Relaxed surfaces of SnGe4Te4Se (R3m)

Miller indices refer to the conventional cell with roughly a = 4.2 Å, c = 55.2 Å. A slab's termination, or an adsorbate's site, needn't be the most stable one. Unless it was free, the lattice is the bulk crystal's, which may come from another functional.

A (1 0 -1 10) slab (16 Ge, 4 Se, 4 Sn and 16 Te atoms), relaxed in r2SCAN+rVV10 with the first 20 atoms held:
40
Lattice="4.1795 0 0 0 21.6764 0 0 0 23.6118" pbc="T T F"
Sn 2.09 1.991 10.147
Ge 2.09 6.193 10.236
Ge 2.09 10.523 10.24
Se 0 3.86 10.347
Ge 2.09 14.838 10.254
Ge 2.09 19.148 10.27
Te 0 8.083 10.422
Te 0 12.411 10.427
Te 0 16.726 10.441
Te 0 21.036 10.458
Sn 0 4.005 13.154
Ge 0 8.208 13.243
Ge 0 12.538 13.247
Ge 0 16.852 13.261
Ge 0 21.162 13.278
Se 2.09 5.875 13.354
Te 2.09 10.098 13.429
Te 2.09 14.426 13.434
Te 2.09 18.741 13.448
Te 2.09 1.374 13.465
Se 2.09 1.635 7.403
Te 2.09 5.913 7.447
Te 2.09 10.238 7.416
Te 2.09 14.533 7.431
Te 2.09 18.813 7.441
Sn 0 21.5 7.439
Ge 0 8.425 7.649
Ge 0 12.718 7.646
Ge 0 4.102 7.7
Ge 0 17.002 7.655
Se 0 7.996 15.925
Sn 2.09 6.226 16.109
Ge 2.09 1.737 16.198
Ge 2.09 10.406 16.172
Te 0 12.22 16.169
Ge 2.09 14.748 16.169
Te 0 16.555 16.193
Ge 2.09 19.082 16.189
Te 0 20.881 16.237
Te 0 3.549 16.269

A (11-20) slab (20 Ge, 5 Se, 5 Sn and 20 Te atoms), relaxed in r2SCAN+rVV10:
50
Lattice="7.2391 0 0 2.413 18.0082 0 0 0 22.639" pbc="T T F"
Te 7.175 15.55 7.088
Sn 0.068 0.038 7.222
Te 7.156 4.877 7.206
Te 4.727 8.494 7.187
Te 2.323 12.042 7.183
Ge 2.588 7.004 7.349
Ge 5.007 14.132 7.336
Se 2.242 1.49 7.371
Ge 5.017 3.324 7.399
Ge 7.401 10.56 7.366
Ge 8.453 14.004 9.035
Ge 1.212 3.295 9.101
Ge 6.06 6.848 9.104
Ge 3.642 10.439 9.091
Te 3.505 15.786 9.13
Se 5.924 1.557 9.154
Te 3.545 4.99 9.187
Te 8.37 8.575 9.198
Te 5.954 12.169 9.2
Sn 6.017 17.821 9.151
Se 2.347 1.286 11.319
Ge 4.93 3.539 11.319
Te 7.104 4.979 11.319
Ge 2.583 7.059 11.319
Te 4.761 8.49 11.319
Ge 7.415 10.643 11.319
Te 2.348 12.074 11.319
Ge 4.951 14.252 11.319
Te 7.174 15.609 11.319
Sn 2.509 17.948 11.319
Te 8.37 8.575 13.441
Te 5.954 12.169 13.439
Se 5.924 1.557 13.485
Ge 1.212 3.295 13.538
Te 3.545 4.99 13.452
Ge 6.06 6.848 13.535
Ge 3.642 10.439 13.548
Te 3.505 15.786 13.509
Sn 6.017 17.821 13.488
Ge 8.453 14.004 13.604
Ge 5.017 3.324 15.24
Se 2.242 1.49 15.268
Ge 2.588 7.004 15.29
Ge 7.401 10.56 15.273
Ge 5.007 14.132 15.303
Sn 0.068 0.038 15.417
Te 7.156 4.877 15.433
Te 4.727 8.494 15.452
Te 2.323 12.042 15.456
Te 7.175 15.55 15.551

A (1 0 -1 10) slab (16 Ge, 4 Se, 4 Sn and 16 Te atoms), relaxed in r2SCAN+rVV10 with the first 10 atoms held:
40
Lattice="4.1795 0 0 0 21.6764 0 0 0 26.2193" pbc="T T F"
Sn 0 17.623 13.065
Ge 0 0.149 13.154
Ge 0 4.479 13.158
Ge 0 8.794 13.172
Ge 0 13.104 13.189
Te 2.09 2.039 13.34
Te 2.09 6.367 13.345
Se 2.09 19.493 13.265
Te 2.09 10.682 13.359
Te 2.09 14.992 13.376
Se 2.09 15.565 7.238
Te 2.09 19.671 7.161
Te 2.09 2.175 7.311
Te 2.09 6.476 7.317
Te 2.09 11 7.395
Ge 0 17.258 7.389
Ge 0 0.094 7.463
Ge 0 4.602 7.536
Ge 0 9.175 7.478
Ge 2.09 19.654 9.82
Sn 2.09 15.485 9.859
Ge 2.09 2.305 9.979
Ge 2.09 6.728 10.03
Se 0 17.471 10.01
Ge 2.09 11.147 10.126
Te 0 8.681 10.227
Te 0 21.669 10.208
Te 0 4.335 10.299
Te 0 13.014 10.339
Se 0 21.374 15.871
Ge 2.09 2.602 16.004
Ge 2.09 6.753 16.043
Sn 2.09 19.381 15.988
Ge 2.09 10.994 16.09
Ge 2.09 15.08 16.063
Te 0 8.532 16.236
Te 0 17.044 16.231
Te 0 4.444 16.353
Te 0 12.792 16.403
Sn 0 1.538 17.724

A (10-17) slab (32 Ge, 8 Se, 8 Sn and 32 Te atoms), relaxed in r2SCAN+rVV10 with the first 28 atoms held:
80
Lattice="8.359 0 0 -2.0897 19.8903 0 0 0 27.3882" pbc="T T F"
Se 2.09 17.071 11.458
Se 6.269 17.071 11.458
Ge 0 19.395 11.701
Ge 4.179 19.395 11.701
Te 0 1.344 12.171
Te 4.179 1.344 12.171
Ge 2.09 3.783 12.36
Ge 6.269 3.783 12.36
Te 0 5.622 12.83
Te 4.179 5.622 12.83
Ge 2.09 8.046 13.026
Ge 6.269 8.046 13.026
Te 0 9.885 13.496
Te 4.179 9.885 13.496
Ge 2.09 12.304 13.694
Ge 6.269 12.304 13.694
Te 0 14.142 14.165
Te 4.179 14.142 14.165
Sn 2.09 16.791 14.255
Sn 6.269 16.791 14.255
Se 0 18.608 14.735
Se 4.179 18.608 14.735
Ge 0 1.041 14.979
Ge 4.179 1.041 14.979
Te 2.09 2.881 15.448
Te 6.269 2.881 15.448
Ge 0 5.32 15.637
Ge 4.179 5.32 15.637
Ge 2.09 9.13 7.422
Te -0.001 10.817 7.576
Te 4.182 10.815 7.575
Sn 2.089 13.264 7.8
Sn 6.269 13.576 7.887
Se 0.01 15.275 8.28
Se 4.17 15.278 8.282
Ge 2.091 17.642 8.898
Ge 6.267 17.633 8.89
Te -0.005 19.502 8.919
Te 4.184 19.497 8.921
Ge 0.009 2.076 9.484
Ge 4.17 2.079 9.483
Te 2.09 3.916 9.535
Te 6.269 3.925 9.525
Ge -0.051 6.338 10.103
Ge 4.232 6.337 10.103
Te 2.09 8.2 10.162
Te 6.27 8.198 10.189
Ge -0.007 10.666 10.291
Ge 4.187 10.666 10.29
Te 6.269 12.535 10.735
Te 2.09 12.554 10.745
Sn 0.021 15.106 11.011
Sn 4.158 15.106 11.012
Te 2.089 7.188 15.98
Te 6.27 7.2 16
Ge -0.038 9.596 16.431
Ge 4.217 9.596 16.432
Te 2.089 11.466 16.676
Te 6.269 11.482 16.682
Ge 0.107 13.92 17.113
Ge 4.071 13.919 17.113
Te 6.269 15.664 17.409
Te 2.09 15.793 17.409
Sn 0.008 18.534 17.523
Sn 4.172 18.536 17.522
Se 0.001 0.413 17.637
Se 4.179 0.411 17.645
Ge 2.086 2.786 18.201
Ge 6.273 2.785 18.204
Te -0.001 4.592 18.5
Te 4.181 4.59 18.499
Ge 2.091 7.036 18.762
Ge 6.267 7.037 18.758
Te 0.011 8.813 19.297
Te 4.169 8.814 19.297
Ge 2.086 11.063 19.349
Ge 6.269 11.291 19.465
Te 0.006 13.059 19.96
Te 4.173 13.059 19.96
Ge 6.268 14.858 20.018

A (10-14) slab (24 Ge, 6 Se, 6 Sn and 24 Te atoms), relaxed in r2SCAN+rVV10 with the first 24 atoms held:
60
Lattice="8.359 0 0 0 18.6437 0 0 0 24.8119" pbc="T T F"
Ge 2.09 11.161 10.636
Ge 6.269 11.161 10.636
Se 2.09 1.677 10.68
Se 6.269 1.677 10.68
Ge 0 3.922 11.327
Ge 4.179 3.922 11.327
Te 0 12.888 11.422
Te 4.179 12.888 11.422
Ge 2.09 15.235 12.043
Ge 6.269 15.235 12.043
Te 2.09 5.65 12.113
Te 6.269 5.65 12.113
Ge 0 8.018 12.727
Ge 4.179 8.018 12.727
Te 0 16.962 12.829
Te 4.179 16.962 12.829
Sn 2.09 0.909 13.384
Sn 6.269 0.909 13.384
Te 2.09 9.745 13.514
Te 6.269 9.745 13.514
Ge 0 12.098 14.132
Ge 4.179 12.098 14.132
Se 0 2.614 14.176
Se 4.179 2.614 14.176
Se 8.332 0.783 7.356
Ge 8.303 10.152 7.515
Te 2.025 11.853 7.95
Te 6.262 11.872 7.98
Ge 6.623 2.386 8.083
Ge 2.07 2.715 8.281
Te 0.014 4.505 8.61
Te 4.135 4.676 8.688
Ge 0.026 13.712 8.737
Ge 4.181 14.245 8.944
Te 6.267 15.991 9.298
Te 2.044 15.95 9.363
Ge 2.304 6.64 9.53
Ge 6.212 6.995 9.586
Sn 0.05 18.504 9.835
Te 4.166 8.741 10.017
Te 8.324 8.79 9.987
Sn 4.311 18.294 9.992
Ge 6.258 5.101 14.929
Te 2.078 13.779 14.861
Te 6.213 13.92 14.869
Ge 2.122 4.901 15.137
Ge 4.479 16.163 15.504
Ge 0.011 16.365 15.494
Te 8.337 6.736 15.596
Te 4.195 6.695 15.665
Ge 6.352 8.925 16.073
Ge 2.105 9.133 16.215
Te 6.291 17.944 16.277
Te 2.076 18.245 16.394
Sn 0.157 1.896 16.812
Sn 4.044 1.903 16.784
Te 4.169 10.839 16.912
Te 8.344 10.82 16.924
Ge 2.099 12.571 17.31
Se 2.096 3.692 17.422
